Relaxed structures from a DFT study of a vacancy of S next to a vacancy of S in WS2 (P63/mmc); 2H polytype, at the measured lattice

They can include metastable forms, forms that only their symmetry keeps from distorting, and reference structures, such as a clean host or a free molecule. Many lattices were held, and may come from another functional. Learned potentials proposed many of the starting structures, and made any amorphous part.

A supercell with the defect (78 S and 40 W atoms), relaxed in r2SCAN:
118
Lattice="6.306 -10.9223 0 3.153 0 12.323 -11.0355 -8.1917 0" pbc="T T T"
S -3.157 -18.203 1.509
S -4.732 -15.475 1.513
S -1.578 -15.473 1.513
S -6.307 -12.744 1.513
S -3.154 -12.743 1.514
S 0.001 -12.742 1.515
S 3.155 -12.741 1.519
S -7.885 -10.013 1.508
S -4.731 -10.013 1.512
S -1.578 -10.013 1.514
S 1.576 -10.014 1.516
S 4.726 -10.018 1.517
S -6.307 -7.281 1.511
S -3.154 -7.282 1.514
S -0.002 -7.283 1.514
S 3.151 -7.284 1.514
S -1.579 -4.55 1.515
S 1.573 -4.551 1.512
S -4.729 -4.549 1.514
S -0.009 -1.819 1.512
W -4.731 -17.296 3.08
W -1.579 -17.295 3.078
W -6.308 -14.564 3.08
W -3.154 -14.564 3.08
W -0.001 -14.564 3.081
W -7.885 -11.832 3.077
W -4.731 -11.833 3.08
W -1.577 -11.833 3.081
W 1.577 -11.833 3.084
W 4.729 -11.833 3.088
W -9.462 -9.102 3.072
W -6.309 -9.102 3.077
W -3.155 -9.102 3.08
W -0.001 -9.102 3.082
W 3.152 -9.103 3.083
W -4.731 -6.372 3.08
W -1.577 -6.371 3.081
W 1.575 -6.371 3.08
W -3.153 -3.64 3.083
W -0.001 -3.639 3.08
S -3.154 -18.209 4.643
S -4.731 -15.475 4.647
S -1.578 -15.476 4.646
S -6.309 -12.742 4.646
S -3.155 -12.743 4.647
S -0.002 -12.744 4.649
S -7.889 -10.01 4.642
S -4.734 -10.012 4.646
S -1.579 -10.013 4.648
S 1.575 -10.012 4.65
S -6.309 -7.283 4.644
S -3.155 -7.282 4.647
S -0.001 -7.281 4.648
S 3.152 -7.281 4.648
S -4.731 -4.552 4.648
S -1.576 -4.551 4.648
S 1.576 -4.55 4.646
S 0.006 -1.819 4.647
S 3.153 -12.744 4.653
S 4.73 -10.011 4.651
S -1.641 -17.384 7.682
S -3.151 -14.578 7.679
S -0.01 -14.587 7.68
S 3.166 -14.561 7.681
S -4.735 -11.83 7.679
S -1.568 -11.837 7.681
S 1.607 -11.842 7.682
S 4.847 -11.847 7.684
S 6.376 -9.184 7.684
S -6.412 -9.118 7.683
S -3.173 -9.101 7.68
S 0.007 -9.099 7.683
S 3.181 -9.109 7.684
S -4.747 -6.384 7.682
S 4.743 -6.368 7.68
S -1.566 -6.348 7.682
S 1.59 -6.348 7.683
S 0.05 -3.538 7.684
S 3.123 -3.545 7.685
W -1.594 -15.51 9.242
W 1.576 -15.481 9.242
W 0.013 -12.756 9.243
W -3.152 -12.749 9.242
W 3.2 -12.747 9.243
W 7.886 -10.198 9.242
W -4.765 -10.014 9.242
W -1.581 -10.01 9.242
W 1.594 -10.017 9.243
W 4.779 -10.036 9.243
W -6.346 -7.309 9.242
W -3.154 -7.276 9.242
W 0.01 -7.267 9.243
W 3.17 -7.276 9.243
W 6.324 -7.307 9.243
W -1.552 -4.516 9.243
W 1.586 -4.503 9.243
W 4.722 -4.529 9.242
W 0.171 -1.726 9.243
W 2.998 -1.73 9.243
S -1.641 -17.384 10.802
S -3.151 -14.578 10.806
S -0.009 -14.587 10.805
S 3.167 -14.561 10.804
S -4.734 -11.83 10.805
S -1.568 -11.837 10.804
S 1.607 -11.842 10.804
S 4.847 -11.847 10.802
S 6.377 -9.183 10.801
S -6.41 -9.119 10.802
S -3.172 -9.101 10.803
S 0.008 -9.099 10.802
S 3.182 -9.109 10.801
S -4.746 -6.384 10.802
S 4.743 -6.368 10.805
S -1.565 -6.348 10.803
S 1.59 -6.348 10.802
S 0.051 -3.539 10.801
S 3.123 -3.545 10.8
